Relaxed surfaces of AgVO3 (C2/c)

Miller indices refer to the conventional cell with roughly a = 10.4 Å, b = 9.9 Å, c = 5.5 Å, beta = 99.7°. A slab's termination, or an adsorbate's site, needn't be the most stable one. Unless it was free, the lattice is the bulk crystal's, which may come from another functional.

A (010) slab (12 Ag, 36 O and 12 V atoms), relaxed in r2SCAN+rVV10:
60
Lattice="5.4403 0 0 -3.3655 10.2628 0 0 0 28.7703" pbc="T T F"
Ag 1.36 0 7.381
O -0.403 1.381 7.376
O -0.242 8.881 7.376
O 4.208 3.699 8.593
O 0.587 6.564 8.593
V 4.298 2.036 8.687
Ag 2.397 5.131 8.73
V 0.497 8.227 8.687
O 2.612 1.445 8.991
O 2.183 8.818 8.991
O -0.135 1.524 10.096
O -0.51 8.738 10.096
Ag -0.323 5.131 10.305
V 1.576 1.986 10.373
O 1.622 3.645 10.439
O 3.173 6.617 10.439
V -2.222 8.277 10.373
Ag 4.08 0 11.749
O 2.153 1.334 11.772
O -2.798 8.929 11.772
O -1.124 3.799 12.135
O 0.479 6.464 12.135
Ag 2.397 5.131 12.17
O 4.852 1.486 13.479
V -0.555 3.149 13.538
V -0.09 7.114 13.538
O -0.057 8.776 13.479
Ag 1.36 0 13.57
O 1.128 3.689 13.861
O -1.773 6.574 13.861
O 3.848 3.689 14.909
O 0.947 6.574 14.909
Ag 4.08 0 15.2
V 2.165 3.149 15.232
V 2.63 7.114 15.232
O 2.132 1.486 15.292
O -2.777 8.776 15.292
O 1.596 3.799 16.635
Ag -0.323 5.131 16.6
O 3.199 6.464 16.635
Ag 1.36 0 17.021
O 4.873 1.334 16.999
O -0.078 8.929 16.999
O -1.098 3.645 18.332
O 0.452 6.617 18.332
V 4.296 1.986 18.397
V 0.498 8.277 18.397
Ag 2.397 5.131 18.465
O 2.585 1.524 18.674
O 2.21 8.738 18.674
O -0.108 1.445 19.779
O -0.537 8.818 19.779
Ag -0.323 5.131 20.04
V 1.578 2.036 20.084
V -2.223 8.227 20.084
O 1.488 3.699 20.177
O -2.133 6.564 20.177
Ag 4.08 0 21.389
O 2.317 1.381 21.395
O 2.478 8.881 21.395

A (110) slab (8 Ag, 24 O and 8 V atoms), relaxed in r2SCAN+rVV10:
40
Lattice="5.4403 0 0 1.0374 7.0673 0 0 0 30.0747" pbc="T T F"
O 3.648 5.713 7.255
O 1.471 4.599 8.596
V 3.149 5.242 8.676
O 4.156 3.824 9.279
Ag 3.127 1.668 9.711
V 5.856 3.951 9.845
O 3.256 6.566 9.766
O 0.953 2.454 10.323
Ag 0.311 0.261 10.898
O 5.922 5.062 11.102
O 3.869 1.226 11.918
Ag 3.947 6.066 12.063
O 3.265 3.824 12.461
V 3.883 2.429 13.08
O 1.113 0.059 13.261
Ag 1.344 4.861 13.333
O 5.564 2.653 13.669
V 1.158 1.326 14.331
O 4.865 5.817 14.275
O 2.854 1.916 14.459
O 2.586 4.767 15.615
V 4.283 5.357 15.743
O 0.575 0.867 15.8
O 5.316 4.03 16.405
Ag 4.096 1.822 16.742
O 4.327 6.624 16.814
V 1.557 4.254 16.994
O 2.176 2.859 17.614
Ag 1.493 0.617 18.012
O 1.571 5.457 18.157
O 4.958 1.621 18.973
Ag 5.129 6.423 19.177
O 4.487 4.229 19.751
V 5.024 2.732 20.23
O 2.184 0.118 20.309
Ag 2.314 5.015 20.363
O 1.284 2.859 20.796
V 2.292 1.442 21.398
O 3.97 2.084 21.479
O 1.792 0.97 22.819

A (010) slab (20 Ag, 60 O and 20 V atoms), relaxed in r2SCAN+rVV10 with the first 40 atoms held:
100
Lattice="5.4403 0 0 -3.3655 10.2628 0 0 0 38.4896" pbc="T T F"
O 3.853 3.689 14.915
O 0.942 6.574 14.915
Ag 4.08 0 15.221
V 2.169 3.143 15.225
V 2.626 7.12 15.225
O 2.141 1.48 15.277
O -2.786 8.783 15.277
O 1.59 3.779 16.631
Ag -0.323 5.131 16.616
O 3.205 6.484 16.631
Ag 1.36 0 17.014
O 4.888 1.352 16.999
O -0.093 8.91 16.999
V 4.309 1.989 18.405
O -1.103 3.651 18.353
Ag 2.397 5.131 18.409
O 0.458 6.612 18.353
V 0.486 8.274 18.405
O 2.625 1.442 18.715
O 2.17 8.82 18.715
O -0.095 1.442 19.775
O -0.55 8.82 19.775
V 1.589 1.989 20.084
O 1.617 3.651 20.137
Ag -0.323 5.131 20.081
O 3.178 6.612 20.137
V -2.234 8.274 20.084
Ag 4.08 0 21.476
O 2.168 1.352 21.49
O -2.813 8.91 21.49
O -1.13 3.779 21.859
Ag 2.397 5.131 21.873
O 0.485 6.484 21.859
O 4.861 1.48 23.213
O -0.066 8.783 23.213
Ag 1.36 0 23.269
V -0.551 3.143 23.265
V -0.094 7.12 23.265
O 1.133 3.689 23.574
O -1.778 6.574 23.574
Ag 1.36 0 7.379
O -0.403 1.381 7.375
O -0.242 8.881 7.375
O 4.208 3.699 8.594
O 0.587 6.564 8.594
V 4.298 2.036 8.687
Ag 2.397 5.131 8.73
V 0.497 8.227 8.687
O 2.612 1.444 8.991
O 2.183 8.818 8.991
O -0.135 1.524 10.096
O -0.51 8.739 10.096
Ag -0.323 5.131 10.307
V 1.576 1.986 10.373
O 1.622 3.646 10.438
O 3.173 6.617 10.438
V -2.222 8.277 10.373
Ag 4.08 0 11.753
O 2.154 1.335 11.771
O -2.8 8.927 11.771
O -1.125 3.799 12.138
O 0.48 6.464 12.138
Ag 2.397 5.131 12.169
O 4.851 1.487 13.482
V -0.554 3.149 13.54
V -0.092 7.114 13.54
O -0.056 8.776 13.482
Ag 1.36 0 13.564
O 1.131 3.687 13.857
O -1.776 6.576 13.857
O 3.851 3.687 24.632
O 0.944 6.576 24.632
Ag 4.08 0 24.925
V 2.166 3.149 24.949
V 2.629 7.114 24.949
O 2.131 1.487 25.007
O -2.777 8.776 25.007
Ag -0.323 5.131 26.321
O 1.595 3.799 26.352
O 3.2 6.464 26.352
Ag 1.36 0 26.737
O 4.874 1.335 26.719
O -0.079 8.927 26.719
V 4.297 1.986 28.117
O -1.098 3.646 28.052
O 0.453 6.617 28.052
V 0.498 8.277 28.117
Ag 2.397 5.131 28.183
O 2.585 1.524 28.393
O 2.21 8.739 28.393
O -0.108 1.444 29.499
O -0.537 8.818 29.499
V 1.578 2.036 29.803
Ag -0.323 5.131 29.76
V -2.224 8.227 29.803
O 1.488 3.699 29.896
O -2.133 6.564 29.896
Ag 4.08 0 31.111
O 2.317 1.381 31.114
O 2.478 8.881 31.114

A (100) slab (16 Ag, 48 O and 16 V atoms), relaxed in r2SCAN+rVV10:
80
Lattice="5.4403 0 0 0 9.7193 0 0 0 35.0855" pbc="T T F"
O 1.192 2.787 7.703
Ag 2.866 1.682 8.237
O 4.379 4.287 8.436
O 3.879 7.02 8.352
Ag 0.041 8.318 8.447
O 1.678 5.378 8.635
V 0.662 3.92 8.775
O 1.942 9.143 8.935
O 4.696 0.956 8.995
V 3.391 5.623 9.059
O 0.845 3.401 10.344
V 1.98 9.003 10.591
V 4.701 0.926 10.658
O 3.676 5.671 10.72
O 1.347 7.551 11.085
O 3.682 9.224 11.127
O 0.931 0.59 11.247
O 3.956 2.259 11.286
Ag 5.039 4.184 12.216
Ag 4.883 7.325 12.286
Ag 2.034 2.589 12.357
Ag 2.162 5.635 12.361
O 3.156 7.432 13.746
O 0.447 5.723 13.846
O 3.721 0.483 13.923
O 0.398 2.327 13.865
O 3.222 4 13.856
O 0.998 9.249 13.921
V 2.66 8.857 14.429
V 5.372 0.865 14.47
V 3.242 4.023 15.519
V 0.508 5.686 15.522
O 5.389 0.892 16.138
O 2.649 2.621 16.144
O 4.915 4.334 16.102
O 2.19 5.383 16.066
O 2.688 8.767 16.091
O 5.379 7.087 16.158
Ag 3.403 0.86 17.535
Ag 0.711 2.674 17.538
Ag 3.438 7.046 17.548
Ag 0.747 8.859 17.551
O 4.211 2.632 18.928
O 1.5 7.099 18.942
O 4.2 8.828 18.948
O 1.462 0.952 18.994
O 1.96 4.336 19.019
O 4.675 5.386 18.984
V 3.641 4.033 19.564
V 0.908 5.697 19.566
V 4.217 8.855 20.615
V 1.49 0.862 20.657
O 3.151 0.471 21.165
O 3.703 3.997 21.239
O 0.927 5.719 21.23
O 3.752 7.392 21.221
O 0.428 9.237 21.162
O 0.993 2.287 21.34
Ag 1.988 4.084 22.724
Ag 2.116 7.13 22.728
Ag 4.707 2.394 22.8
Ag 4.551 5.536 22.87
O 0.194 7.46 23.8
O 3.218 9.129 23.839
O 0.468 0.495 23.959
O 2.803 2.168 24.001
O 0.474 4.048 24.366
V 4.889 8.793 24.428
V 2.169 0.716 24.494
O 3.305 6.318 24.742
V 0.759 4.097 26.026
O 4.893 8.764 26.091
O 2.207 0.576 26.151
V 3.487 5.8 26.311
O 2.471 4.341 26.451
Ag 4.108 1.402 26.639
O 5.211 5.432 26.65
O 0.27 2.699 26.733
Ag 1.283 8.037 26.848
O 2.957 6.932 27.383

A (021) slab (16 Ag, 48 O and 16 V atoms), relaxed in r2SCAN+rVV10 with the first 34 atoms held:
80
Lattice="8.3266 0 0 3.0991 9.072 0 0 0 28.6544" pbc="T T F"
Ag 4.858 3.11 11.487
O 5.127 8.008 11.884
O 7.851 7.31 11.975
O 2.874 6.294 12.122
V 6.811 8.598 12.139
V 1.502 2.857 12.368
O 5.372 5.259 12.452
O 8.85 4.18 12.61
V 4.393 6.582 12.694
V 7.411 0.841 12.923
O 3.021 3.144 12.94
O 6.371 2.129 13.088
O 0.768 1.43 13.179
O 3.834 0.184 13.646
Ag 9.364 6.329 13.576
Ag 6.879 4.275 14.047
O 10.137 8.695 14.191
O 4.307 6.914 14.464
Ag 4.466 2.262 14.607
O 7.511 6.354 15.009
Ag 1.981 0.208 15.078
O 2.25 5.107 15.476
O 4.974 4.408 15.567
O 8.324 3.393 15.714
V 3.934 5.696 15.731
O 2.495 2.358 16.044
V 10.051 9.027 15.96
O 5.973 1.278 16.202
V 1.516 3.681 16.286
O 0.144 0.243 16.532
V 7.633 7.011 16.515
O 6.593 8.299 16.68
O 9.317 7.601 16.77
Ag 6.487 3.427 17.168
O 7.378 2.028 7.629
O 5.849 4.545 7.623
O 3.823 6.697 7.749
O 1.819 3.333 7.908
Ag 10.47 7.947 8.032
Ag 0.858 1.089 8.144
Ag 7.66 6.128 8.181
O 2.682 0.093 8.439
O 4.688 1.969 8.357
V 6.198 2.924 8.364
V 4.744 5.625 8.621
O 8.387 8.302 8.551
V 4.17 0.435 9.024
V 2.01 3.984 9.368
O 9.311 5.333 9.531
O 3.711 4.545 9.598
O 5.751 6.406 9.653
O 6.601 3.215 9.94
O 1.635 2.725 10.578
Ag 9.819 7.292 10.61
O 4.111 0.681 10.799
Ag 7.324 5.161 11.071
O 7.238 0.205 11.424
O 4.107 6.332 17.23
Ag 4.02 1.376 17.583
O 7.234 5.857 17.855
Ag 4.625 8.317 18.044
O 1.384 3.813 18.076
O 4.744 3.323 18.715
O 5.594 0.131 19.002
O 2.034 1.204 19.124
O 7.634 1.992 19.056
V 1.008 2.553 19.287
V 7.175 6.102 19.63
V 6.601 0.912 20.033
O 6.057 7.307 20.103
O 8.663 6.444 20.216
V 5.147 3.613 20.29
O 6.657 4.569 20.298
Ag 3.685 0.409 20.473
Ag 2.16 5.448 20.51
Ag 3.974 7.662 20.623
O 1.2 3.204 20.746
O 10.621 8.912 20.905
O 5.496 1.992 21.031
O 3.967 4.509 21.025

A (10-1) slab (20 Ag, 60 O and 20 V atoms), relaxed in r2SCAN+rVV10 with the first 36 atoms held:
100
Lattice="10.8005 0 0 0 9.7193 0 0 0 28.3946" pbc="T T F"
V 4.006 0.84 12.449
V 9.406 4.02 12.449
O 7.648 0.53 12.546
O 2.248 4.33 12.546
O 4.791 2.246 12.801
O 10.191 2.614 12.801
O 4.661 5.752 12.816
O 10.061 8.827 12.816
O 2.435 0.892 12.994
O 7.835 3.968 12.994
O 2.305 7.105 13.009
O 7.705 7.474 13.009
O 10.248 5.39 13.264
O 4.848 9.189 13.264
V 3.09 5.699 13.36
V 8.49 8.88 13.36
Ag 6.672 2.231 14.197
Ag 1.271 2.628 14.197
Ag 6.672 5.695 14.197
Ag 1.271 8.884 14.197
V 10.253 5.699 15.034
V 4.853 8.88 15.034
O 3.096 5.39 15.131
O 8.496 9.189 15.131
O 0.108 0.892 15.4
O 5.508 3.968 15.4
O 0.238 7.105 15.386
O 5.638 7.474 15.386
O 8.553 2.246 15.593
O 3.152 2.614 15.593
O 8.683 5.752 15.579
O 3.282 8.827 15.579
O 5.695 0.53 15.849
O 0.295 4.33 15.849
V 9.338 0.84 15.945
V 3.938 4.02 15.945
O 6.922 1.851 7.275
O 1.522 3.009 7.275
Ag 8.894 1.21 7.617
Ag 3.493 3.65 7.617
O 0.073 0.833 8.081
O 5.473 4.026 8.081
O 2.802 0.756 8.265
O 8.202 4.104 8.265
V 1.383 1.825 8.414
V 6.783 3.034 8.414
O 9.211 6.68 9.085
O 3.811 7.899 9.085
Ag 4.82 6.017 9.268
Ag 10.22 8.562 9.268
V 8.47 5.297 9.571
V 3.07 9.281 9.571
O 6.748 2.267 10.051
O 1.348 2.593 10.051
O 9.065 0.664 10.22
O 3.665 4.196 10.22
O 1.347 5.496 10.256
O 6.968 5.595 10.252
O 1.568 8.984 10.252
O 6.747 9.083 10.256
O 4.068 0.461 10.731
V 7.496 0.724 10.749
V 2.096 4.136 10.749
O 9.468 4.399 10.731
Ag 0.411 7.149 11.55
Ag 5.811 7.429 11.55
Ag 0.325 0.886 11.574
Ag 5.725 3.974 11.574
Ag 2.218 0.886 16.82
Ag 7.618 3.974 16.82
Ag 2.132 7.149 16.845
Ag 7.532 7.429 16.845
V 5.847 0.724 17.645
V 0.447 4.136 17.645
O 9.275 0.461 17.664
O 3.875 4.399 17.664
O 1.196 5.496 18.138
O 6.375 5.595 18.142
O 0.975 8.984 18.142
O 6.596 9.083 18.138
O 4.278 0.664 18.175
O 9.679 4.196 18.175
O 6.595 2.267 18.344
O 1.195 2.593 18.344
V 4.873 5.297 18.823
V 10.274 9.281 18.823
Ag 8.523 6.017 19.127
Ag 3.123 8.562 19.127
O 4.132 6.68 19.309
O 9.533 7.899 19.309
V 1.16 1.825 19.981
V 6.56 3.034 19.981
O 10.541 0.756 20.129
O 5.141 4.104 20.129
O 2.47 0.833 20.313
O 7.87 4.026 20.313
Ag 4.45 1.21 20.778
Ag 9.85 3.65 20.778
O 6.422 1.851 21.12
O 1.021 3.009 21.12

A (11-1) slab (12 Ag, 36 O and 12 V atoms), relaxed in r2SCAN+rVV10 with the first 20 atoms held:
60
Lattice="7.1431 0 0 -0.2594 8.3226 0 0 0 28.0789" pbc="T T F"
O 2.275 1.11 11.844
Ag -0.024 1.67 12.058
O 4.767 2.106 12.309
O 4.035 7.688 12.739
V 3.604 1.029 12.815
V 1.959 4.678 12.799
O 1.269 6.341 12.875
O 0.796 3.601 13.305
Ag 5.587 4.037 13.556
O 3.288 4.597 13.77
O 0.097 0.228 13.943
V 0.421 7.05 14.293
O 3.178 1.389 14.523
O 6.33 6.032 14.749
Ag 3.972 6.473 14.996
Ag 0.801 2.088 15.182
O 5.586 2.529 15.429
O 1.595 7.172 15.655
V 4.352 1.511 15.885
O 4.935 0.009 16.235
O 3.626 3.255 5.992
O 3.906 5.757 7.291
V 3.643 3.981 7.402
O 4.935 8.273 7.938
O 2.19 7.901 8.012
Ag 2.059 1.577 8.193
O 1.997 3.708 8.231
V 3.721 7.22 8.235
O 4.757 3.229 8.405
Ag 6.292 1.473 8.964
O 0.584 5.731 9.608
V 1.195 4.238 9.755
O 3.787 6.804 9.985
O 0 3.122 10.175
Ag 1.206 7.815 10.348
Ag 4.77 3.744 10.573
O 6.098 8.078 10.88
O 2.394 4.273 11.098
V 4.927 6.991 11.339
O 5.575 5.539 11.775
O 1.584 4.025 16.145
Ag 6.423 4.507 16.619
O 3.986 5.013 17.063
O 3.448 2.245 17.251
V 2.74 3.898 17.31
V 1.194 7.486 17.386
O 0.724 0.798 17.473
O 0.036 6.408 17.867
Ag 4.879 6.818 18.129
O 6.26 2.916 18.372
O 2.533 7.431 18.376
V 6.954 1.481 18.864
O 1.959 4.17 18.857
O 5.814 0.356 19.307
Ag 3.569 0.873 19.532
Ag 4.942 4.259 19.541
O 0.956 1.781 20.168
V 1.99 3.268 20.42
O 3.613 2.826 20.671
O 1.447 4.201 21.582

A (101) slab (24 Ag, 72 O and 24 V atoms), relaxed in r2SCAN+rVV10 with the first 48 atoms held:
120
Lattice="9.7193 0 0 0 12.72 0 0 0 29.6276" pbc="T T F"
O 0.53 0.431 11.69
O 4.33 6.791 11.69
V 8.88 4.082 12.512
V 5.699 10.442 12.512
V 4.02 5.356 12.726
V 0.84 11.716 12.726
O 9.189 2.646 13.548
O 8.827 5.44 13.472
O 5.39 9.006 13.548
O 5.752 11.8 13.472
O 2.614 5.527 13.569
O 2.246 11.887 13.569
Ag 4.024 0.735 13.716
Ag 7.488 0.735 13.716
Ag 0.836 7.095 13.716
Ag 7.091 7.095 13.716
O 2.246 2.304 13.864
O 5.39 5.184 13.885
O 2.614 8.664 13.864
O 9.189 11.544 13.885
O 5.752 2.391 13.961
O 8.827 8.751 13.961
V 0.84 2.475 14.707
V 4.02 8.835 14.707
V 5.699 3.749 14.92
V 8.88 10.109 14.92
O 0.53 1.039 15.743
O 0.892 3.833 15.666
O 4.33 7.399 15.743
O 3.968 10.193 15.666
O 7.105 3.92 15.764
O 7.474 10.28 15.764
Ag 2.628 5.488 15.911
Ag 8.884 5.488 15.911
Ag 2.231 11.848 15.911
Ag 5.695 11.848 15.911
O 7.474 0.697 16.059
O 4.33 3.577 16.079
O 7.105 7.057 16.059
O 0.53 9.937 16.079
O 3.968 0.784 16.156
O 0.892 7.144 16.156
V 8.88 0.868 16.902
V 5.699 7.228 16.902
V 4.02 2.142 17.115
V 0.84 8.502 17.115
O 5.39 5.792 17.937
O 9.189 12.152 17.937
O 7.036 1.329 7.521
O 7.543 7.689 7.521
V 6.552 1.277 9.026
V 8.027 7.637 9.026
O 5.027 5.775 9.117
O 9.552 12.135 9.117
Ag 3.631 3.876 9.179
Ag 1.229 10.236 9.179
O 1.942 5.306 9.257
O 2.918 11.666 9.257
O 0.998 1.87 9.397
O 5.504 2.593 9.363
O 8.85 6.027 9.376
O 3.862 8.23 9.397
O 9.075 8.953 9.363
O 5.729 12.387 9.376
Ag 6.918 4.549 9.557
Ag 7.661 10.909 9.557
V 9.647 0.806 10.019
V 4.932 7.166 10.019
O 7.964 1.456 10.133
O 6.615 7.816 10.133
V 0.691 5.684 10.229
V 4.169 12.044 10.229
O 3.82 0.64 11.204
O 1.04 7 11.204
Ag 2.274 2.461 11.262
O 0.449 4.258 11.313
Ag 2.585 8.821 11.262
O 4.411 10.618 11.313
Ag 5.63 2.296 11.7
O 7.43 3.937 11.74
Ag 8.949 8.656 11.7
O 7.149 10.297 11.74
O 3.926 3.993 11.786
O 0.934 10.353 11.786
O 8.786 2.23 17.842
O 5.793 8.59 17.842
O 2.57 2.287 17.888
Ag 0.77 3.927 17.927
O 2.29 8.647 17.888
Ag 4.09 10.287 17.927
O 5.309 1.966 18.314
O 9.27 8.326 18.314
Ag 7.134 3.763 18.365
O 8.679 5.584 18.424
Ag 7.445 10.123 18.365
O 5.9 11.944 18.424
V 5.551 0.54 19.398
V 9.028 6.9 19.398
O 3.105 4.768 19.494
O 1.755 11.128 19.494
V 4.787 5.417 19.609
V 0.072 11.777 19.609
Ag 2.058 1.675 20.071
Ag 2.802 8.035 20.071
O 5.858 4.354 20.231
O 8.721 10.714 20.231
O 3.99 0.196 20.252
O 0.644 3.631 20.265
O 0.87 6.557 20.252
O 4.215 9.991 20.265
O 6.801 0.918 20.371
Ag 8.49 2.348 20.448
O 7.778 7.278 20.371
Ag 6.088 8.708 20.448
O 0.167 0.448 20.51
O 4.692 6.808 20.51
V 1.692 4.947 20.601
V 3.167 11.307 20.601
O 2.176 4.895 22.106
O 2.684 11.255 22.106

A (111) slab (16 Ag, 48 O and 16 V atoms), relaxed in r2SCAN+rVV10 with the first 30 atoms held:
80
Lattice="7.1431 0 0 -1.3208 9.4954 0 0 0 30.444" pbc="T T F"
O 1.45 4.366 12.366
O 4.159 8.59 12.593
V 1.866 0.764 12.779
O -0.903 6.703 12.812
Ag 5.417 1.599 13.14
Ag 1.455 6.588 13.304
O 0.632 1.483 13.632
V 5.006 7.423 13.665
O 1.392 9.092 13.85
O 5.421 3.821 14.078
O 3.832 6.146 14.157
Ag 0.63 3.7 14.566
V 4.259 4.604 14.974
O 5.589 8.172 15.012
O 2.929 3.648 15.163
O 4.733 0.937 15.281
O 0.751 5.909 15.432
V 2.082 9.477 15.47
Ag -0.112 0.885 15.878
O 2.509 7.934 16.287
O 2.24 0.764 16.366
O 4.949 4.989 16.594
O -0.113 3.102 16.812
V 1.335 6.658 16.779
Ag 4.886 7.493 17.14
Ag 2.245 2.986 17.304
O 0.101 7.377 17.632
V 5.796 3.821 17.665
O 2.182 5.491 17.851
O 6.211 0.22 18.078
O 4.408 7.368 6.938
O 0.672 3.779 7.397
Ag 5.419 9.061 7.622
O 2.744 5.497 8.196
V 3.363 7.143 8.207
O 2.158 8.262 8.241
V 1.258 4.536 8.657
O 4.897 2.63 8.756
O 0.04 1.048 8.983
Ag 2.161 0.362 9.13
Ag 5.025 4.824 9.11
O 0.045 5.533 9.339
V 5.764 1.667 9.762
O 1.872 3.322 9.836
O 4.34 7.365 9.798
O 4.512 0.365 10.315
Ag -0.221 7.467 10.391
V 3.433 8.296 10.998
O 6.185 2.478 11.162
O 3.906 4.595 11.278
O 2.022 7.53 11.273
V 2.597 3.606 11.433
O -0.089 9.45 11.483
Ag 6.249 4.63 11.837
O 3.007 2.036 12.242
O 4.655 2.549 18.202
Ag 0.092 9.451 18.607
V 5.065 0.98 19.011
O 6.43 4.631 18.961
O 4.319 6.551 19.171
O 2.435 9.486 19.166
O 1.477 2.107 19.282
V 2.908 5.785 19.446
O 3.149 4.22 20.129
Ag -0.581 6.613 20.053
O 5.79 1.263 20.608
O 2.001 6.716 20.646
V 1.898 2.918 20.682
O -0.847 8.547 21.105
Ag 5.501 4.223 21.314
Ag 1.316 9.257 21.334
O 0.479 3.538 21.461
O 2.765 1.955 21.688
V 6.403 0.05 21.787
O 4.183 5.819 22.203
V 2.978 6.938 22.237
O 3.597 8.584 22.248
Ag 0.921 5.02 22.822
O 6.989 0.807 23.047
O 1.933 6.713 23.506

A (11-2) slab (20 Ag, 60 O and 20 V atoms), relaxed in r2SCAN+rVV10 with the first 40 atoms held:
100
Lattice="7.1431 0 0 0.2714 14.5273 0 0 0 27.4055" pbc="T T F"
O 1.269 4.565 10.941
O 3.288 2.628 11.243
O 2.126 11.106 11.226
Ag 6.86 8.288 11.313
O 4.508 8.623 11.688
V 3.345 7.442 11.83
Ag 1.072 14.329 11.795
O 5.206 12.025 12.142
O 5.586 0.143 12.168
V 4.623 13.56 12.281
V 0.421 4.792 12.509
O 6.33 3.682 12.623
O 6.981 6.327 12.649
Ag 3.972 4.023 12.996
V 1.699 10.911 12.961
O 0.537 9.73 13.103
O 1.485 1.197 13.548
Ag 5.328 10.065 13.478
O 2.919 7.247 13.564
O 1.009 12.466 13.556
O 1.595 4.48 13.841
O 3.775 13.787 13.85
Ag 6.329 1.662 13.928
O 3.029 10.529 13.857
O 3.977 1.997 14.303
V 2.814 0.815 14.444
Ag 0.541 7.703 14.41
O 4.676 5.399 14.756
O 5.326 8.044 14.783
V 4.092 6.934 14.896
V 7.305 12.693 15.124
O 6.071 11.584 15.238
O 6.721 14.229 15.264
V 1.169 4.285 15.576
Ag 3.713 11.925 15.61
O 7.149 3.104 15.717
Ag 4.797 3.439 16.093
O 2.388 0.621 16.179
O 1.225 9.098 16.163
O 3.245 7.161 16.464
O 3.238 11.404 6.041
O 2.999 4.086 6.094
V 2.512 4.565 7.523
O 0.975 5.261 7.453
V 3.263 11.366 7.621
Ag 6.97 3.284 8.123
O 4.074 10.008 8.213
O 3.674 5.74 8.35
O 1.606 11.353 8.317
O 4.159 12.77 8.348
O 2.072 0.34 8.586
O 2.353 3.166 8.651
Ag 5.292 8.443 8.695
Ag 7.002 0.381 8.809
O 4.826 0.784 8.939
V 3.778 14.278 9.139
Ag 1.254 6.645 9.218
O 6.104 6.659 9.426
O 5.48 4.021 9.593
V 4.851 5.549 9.629
V 0.882 11.394 9.915
O 6.839 10.226 10.039
O 0.246 12.899 10.163
V 1.938 2.993 10.369
Ag 4.496 10.737 10.421
O 0.728 1.877 10.611
Ag 5.511 2.089 10.9
O 2.035 7.841 10.892
O 3.532 13.921 10.908
O 4.042 5.902 11.201
O 0.471 5.825 16.204
O 2.478 3.886 16.514
Ag 6.145 9.637 16.506
O 1.253 12.333 16.497
O 3.786 9.849 16.794
Ag 7.16 0.989 16.984
V 2.576 8.733 17.036
O 4.539 13.355 17.242
O 4.818 1.501 17.366
V 3.632 0.332 17.49
V 6.806 6.178 17.777
O 6.177 7.706 17.813
O 5.552 5.067 17.98
Ag 3.259 5.081 18.187
V 1.007 11.976 18.266
O 6.83 10.943 18.466
Ag 4.655 11.346 18.596
Ag 6.364 3.284 18.71
O 2.16 8.561 18.754
O 2.442 11.387 18.82
O 2.908 0.373 19.088
O 0.84 5.986 19.056
O 0.626 13.483 19.058
O 0.439 1.719 19.193
Ag 4.686 8.443 19.282
V 1.251 0.361 19.784
V 2.001 7.162 19.882
O 3.539 6.466 19.952
O 1.515 7.641 21.311
O 1.276 0.322 21.364
